Relaxed surfaces of BiTe (P-3m1)

Miller indices refer to the conventional cell with roughly a = 4.4 Å, c = 23.8 Å. A slab's termination, or an adsorbate's site, needn't be the most stable one. Unless it was free, the lattice is the bulk crystal's, which may come from another functional.

A (0001) slab (6 Bi and 6 Te atoms), relaxed in PBEsol:
12
Lattice="4.414 0 0 -2.207 3.8226 0 0 0 35.805" pbc="T T F"
Te 0 2.548 7.248
Bi 0 0 8.92
Te 2.207 1.274 10.929
Bi 0 2.548 12.907
Te 0 0 14.63
Bi 2.207 1.274 17.068
Bi 0 2.548 18.737
Te 0 0 21.175
Bi 2.207 1.274 22.898
Te 0 2.548 24.876
Bi 0 0 26.885
Te 2.207 1.274 28.557
